Relaxed point defects in Be2Sn2AsP3 (C2)

Each is one defect in a periodic cell, named by the atoms that it adds and removes. Nearby atoms may have rearranged, and its site needn't be the most stable one. Unless it was free, the lattice is the bulk crystal's, which may come from another functional.

One interstitial Zn atom (As6Be12P18Sn12Zn, charge +2), relaxed in HSE06:
49
Lattice="-3.7051 8.1886 -4.8901 3.7051 8.1886 4.8901 4.8297 0 -9.7909" pbc="T T T"
Be 1.758 8.212 -12.801
P 2.536 4.101 -11.283
P 2.471 9.622 -11.281
As 4.777 11.978 -9.773
Sn 2.976 2.795 -9.168
Sn 3.088 8.354 -9.214
Sn 2.947 13.719 -9.181
P 1.166 6.884 -8.39
Be 5.44 5.466 -7.896
Be -0.617 8.209 -7.911
Be 5.463 10.91 -7.892
P 3.613 15.368 -7.4
P 3.615 4.403 -7.35
P 3.622 9.894 -7.318
Be 1.746 10.891 -6.861
Be 1.809 5.457 -6.78
P 6.172 6.851 -6.374
P 0.066 9.586 -6.358
P 0.089 4.095 -6.252
Sn 4.361 13.751 -5.671
Sn 4.255 2.812 -5.521
Sn 4.259 8.259 -5.519
As 2.426 1.071 -4.909
As 2.41 6.555 -4.903
As 2.422 12.07 -4.923
Sn 0.391 13.728 -4.361
Sn 0.575 8.27 -4.277
Sn 0.596 2.727 -4.157
P 4.737 4.14 -3.436
P -1.348 6.907 -3.37
P 4.752 9.603 -3.441
Zn 2.952 13.715 -3.094
Be 3.039 5.459 -3.021
Be 3.056 10.91 -2.978
P 1.196 9.904 -2.47
P 1.212 4.428 -2.433
P 1.211 15.281 -2.427
Be -0.627 5.469 -1.89
Be 5.477 8.204 -1.915
Be -0.639 10.929 -1.91
P 3.757 6.9 -1.528
Sn 1.84 8.285 -0.662
Sn 1.838 2.785 -0.634
Sn 1.791 13.689 -0.448
As -0.007 1.085 -0.014
As 0.014 6.557 -0.007
P 2.291 4.108 1.464
P 2.321 9.565 1.456
Be 3.008 8.198 3.01

One interstitial Zn atom (As6Be12P18Sn12Zn, charge +1, atomic moments summing to 0.5 μB), relaxed in HSE06:
49
Lattice="-3.7051 8.1886 -4.8901 3.7051 8.1886 4.8901 4.8297 0 -9.7909" pbc="T T T"
Be 1.763 8.216 -12.794
P 2.544 4.103 -11.29
P 2.487 9.641 -11.307
As 4.821 1.085 -9.797
As 4.787 11.969 -9.766
Sn 2.985 2.808 -9.165
Sn 3.06 8.353 -9.229
Sn 2.95 13.708 -9.171
P 1.14 6.888 -8.361
Be 5.442 5.474 -7.899
Be -0.629 8.209 -7.902
Be 5.473 10.899 -7.883
P 3.615 15.366 -7.398
P 3.615 4.429 -7.347
P 3.632 9.898 -7.331
Be 1.753 10.883 -6.874
Be 1.796 5.458 -6.785
P 6.169 6.839 -6.364
P 0.07 9.589 -6.364
P 0.093 4.097 -6.278
Sn 4.36 13.749 -5.651
Sn 4.251 2.804 -5.533
Sn 4.255 8.261 -5.528
As 2.404 12.05 -4.956
As 2.427 1.064 -4.905
As 2.413 6.548 -4.902
Sn 0.401 13.744 -4.358
Sn 0.58 8.266 -4.274
Sn 0.575 2.717 -4.163
P 4.734 4.126 -3.44
P -1.343 6.912 -3.352
P 4.757 9.604 -3.445
Zn 2.939 13.699 -3.099
Be 3.038 5.454 -3.017
Be 3.057 10.918 -2.997
P 1.201 9.909 -2.472
P 1.217 4.412 -2.43
P 1.199 15.301 -2.42
Be -0.613 5.467 -1.886
Be 5.48 8.205 -1.916
Be -0.631 10.949 -1.919
P 3.751 6.909 -1.53
Sn 1.836 2.784 -0.631
Sn 1.829 8.291 -0.648
Sn 1.808 13.69 -0.453
As 0.018 6.558 -0.008
P 2.296 4.132 1.464
P 2.318 9.547 1.489
Be 3.009 8.18 3.028

One interstitial Zn atom (As6Be12P18Sn12Zn), loosely relaxed in HSE06:
49
Lattice="-3.7051 8.1886 -4.8901 3.7051 8.1886 4.8901 4.8297 0 -9.7909" pbc="T T T"
Be 1.744 8.233 -12.825
P 2.62 4.296 -11.5
P 2.421 9.572 -11.234
Sn 3.255 3.147 -9.377
Sn 3.004 8.263 -9.162
Sn 2.981 13.756 -9.198
P 1.075 6.838 -8.368
Be 5.57 5.554 -7.878
Be -0.618 8.199 -7.92
Be 5.51 10.95 -7.939
P 3.615 15.379 -7.391
P 3.779 4.54 -7.339
P 3.668 9.886 -7.345
Be 1.801 5.404 -6.881
Be 1.829 10.928 -6.838
P 6.244 6.95 -6.36
P 0.11 9.632 -6.413
Sn 4.245 2.827 -5.557
Sn 4.354 13.749 -5.624
Sn 4.221 8.221 -5.524
As 2.375 6.479 -4.977
As 2.424 1.093 -4.914
As 2.483 12.008 -4.926
Sn 0.582 8.265 -4.36
Sn 0.58 2.775 -4.261
Sn 0.57 13.672 -4.23
Zn 4.643 11.305 -3.663
P 4.785 4.143 -3.465
P -1.355 6.935 -3.524
P 4.187 9.084 -3.201
Be 3.079 5.456 -3.045
Be 2.734 10.689 -2.798
P 1.246 4.437 -2.494
P 1.234 15.346 -2.472
P 0.937 9.791 -2.392
Be -0.55 5.594 -2.029
Be -0.783 10.916 -1.852
Be 5.471 8.101 -1.836
P 3.737 12.245 -1.478
P 3.785 6.783 -1.432
Sn 1.828 13.729 -0.66
Sn 1.888 2.837 -0.641
Sn 1.869 8.231 -0.641
As 0.016 1.156 -0.026
As 0.017 6.547 -0.02
As -0.018 12.019 -0.027
P 2.35 9.594 1.435
P 2.343 4.126 1.489
Be 3.102 8.248 2.988
